Relaxed surfaces of La2FeGaO6 (P21/c)

Miller indices refer to the conventional cell with roughly a = 7.8 Å, b = 5.5 Å, c = 5.5 Å, beta = 90.0°. A slab's termination, or an adsorbate's site, needn't be the most stable one. Unless it was free, the lattice is the bulk crystal's, which may come from another functional.

A (001) slab (4 Fe, 4 Ga, 8 La and 24 O atoms), relaxed in r2SCAN+U:
40
Lattice="5.5448 0 0 0 7.8275 0 0 0 26.4344" pbc="T T F"
O 3.82 4.007 8.106
O 3.79 7.729 8.094
La 2.917 1.957 8.854
O 0.413 5.833 8.907
O 5.338 1.97 9.117
Ga 5.4 3.991 9.147
La 2.805 5.851 9.146
Fe 5.41 7.728 9.098
O 1.601 0.238 10.132
O 1.576 3.654 10.128
O 4.416 7.536 10.731
O 4.399 4.21 10.766
La 0.097 1.956 11.597
O 2.395 5.843 11.746
O 3.149 1.986 11.805
Ga 2.769 3.933 11.802
Fe 2.762 7.801 11.788
La 0.002 5.863 12.092
O 1.192 0.274 12.988
O 1.201 3.63 12.971
O 3.964 7.557 13.446
O 3.973 4.201 13.464
La 2.774 1.968 14.343
Fe 5.534 0.031 14.647
Ga 5.541 3.899 14.633
O 0.377 5.845 14.63
O 5.167 1.989 14.688
La 2.869 5.875 14.838
O 1.643 0.295 15.704
O 1.626 3.622 15.668
O 4.348 4.177 16.307
O 4.373 7.594 16.303
Fe 2.637 0.104 17.337
La 0.032 1.98 17.29
Ga 2.627 3.84 17.288
O 2.565 5.861 17.318
O 3.184 1.998 17.527
La 0.144 5.875 17.582
O 1.018 0.102 18.341
O 1.047 3.824 18.329

A (010) slab (4 Fe, 4 Ga, 8 La and 24 O atoms), relaxed in r2SCAN+U:
40
Lattice="5.5447 0 0 -0.0022 7.8275 0 0 0 26.4415" pbc="T T F"
O 3.74 3.956 8.145
O 3.736 7.789 8.135
O 0.267 2.001 8.721
La 2.795 1.971 9.025
La 2.723 5.865 8.996
Fe 5.382 0.087 9.09
Ga 5.361 3.854 9.135
O 0.128 5.822 9.186
O 1.551 0.135 10.216
O 1.536 3.758 10.265
O 4.406 0.302 10.724
O 4.389 3.599 10.758
O 2.967 5.849 11.395
La 0.207 1.966 11.84
Ga 2.796 3.941 11.837
La 5.496 5.855 11.776
Fe 2.788 7.795 11.828
O 2.677 1.981 12.185
O 1.246 4.24 13.027
O 1.218 7.521 13.016
O 4.019 4.24 13.415
O 3.99 7.52 13.426
O 5.449 1.981 14.257
La 2.979 1.965 14.603
Ga 0.023 3.941 14.605
Fe 0.016 7.795 14.615
La 2.724 5.855 14.668
O 0.195 5.849 15.047
O 1.633 0.302 15.718
O 1.616 3.599 15.684
O 4.323 0.134 16.226
O 4.308 3.758 16.177
Ga 2.589 3.853 17.307
O 2.901 5.821 17.257
Fe 2.61 0.087 17.352
La 0.022 1.971 17.418
La 5.495 5.864 17.447
O 3.04 2 17.721
O 0.968 3.956 18.297
O 0.963 7.789 18.307

A (20-1) slab (8 Fe, 8 Ga, 16 La and 48 O atoms), relaxed in r2SCAN+U:
80
Lattice="5.5448 0 0 0 13.5718 0 0 0 28.1511" pbc="T T F"
O 0.758 8.184 7.801
O 4.646 1.25 7.927
La 5.506 10.186 8.485
O 2.289 3.119 8.648
La 0.029 3.255 8.612
Fe 5.543 6.774 8.662
O 3.218 9.992 8.686
O 1.387 12.295 8.702
Ga 0.039 13.519 8.745
O 4.292 5.392 8.869
O 1.443 5.915 9.495
O 4.26 12.504 9.614
Fe 2.784 4.521 9.899
La 2.93 1.118 9.983
La 2.637 8.061 9.961
Ga 2.726 11.32 9.978
O 0.582 1.127 10.129
O 5.019 7.859 10.184
O 1.176 10.107 10.52
O 4.141 3.161 10.648
O 1.297 3.703 11.109
O 4.01 10.267 11.285
O 2.316 12.474 11.536
Fe 0.053 2.272 11.717
O 3.201 5.629 11.691
La 0.026 5.713 11.699
Ga 5.502 9.048 11.73
La 5.489 12.295 11.816
O 1.523 7.867 12.107
O 4.267 0.863 12.236
O 1.505 1.439 12.734
O 4.314 7.977 12.864
Fe 2.757 0.011 13.209
La 2.749 3.521 13.159
Ga 2.787 6.793 13.233
O 0.427 10.223 13.237
O 5.136 3.385 13.338
La 2.805 10.069 13.338
O 1.283 5.6 13.764
O 4.011 12.171 13.915
O 1.239 12.708 14.236
O 4.055 5.707 14.387
La 0.032 1.238 14.813
O 2.364 7.921 14.813
O 3.199 1.084 14.913
Ga 0.014 4.514 14.918
Fe 5.53 11.296 14.942
La 5.522 7.785 14.991
O 1.542 3.329 15.287
O 4.277 9.867 15.417
O 1.495 10.444 15.915
O 4.296 3.439 16.044
La 2.717 12.583 16.335
Ga 2.729 2.258 16.421
Fe 2.826 9.034 16.434
La 2.799 5.593 16.452
O 0.429 5.677 16.46
O 5.089 12.404 16.615
O 1.238 1.04 16.866
O 4.069 7.604 17.042
O 1.369 8.145 17.503
O 3.949 1.199 17.63
O 2.248 3.446 17.968
O 3.354 10.18 18.021
La 5.41 3.246 18.189
La 0.158 10.189 18.168
Ga 5.499 13.559 18.173
Fe 0.011 6.785 18.252
O 1.487 12.374 18.537
O 4.217 5.391 18.656
O 1.521 5.915 19.281
Ga 2.812 11.36 19.406
O 4.159 12.584 19.448
O 0.445 1.315 19.465
Fe 2.771 4.533 19.489
La 2.801 8.052 19.539
O 5.062 8.188 19.503
La 2.733 1.122 19.666
O 1.874 10.056 20.225
O 3.53 3.122 20.351
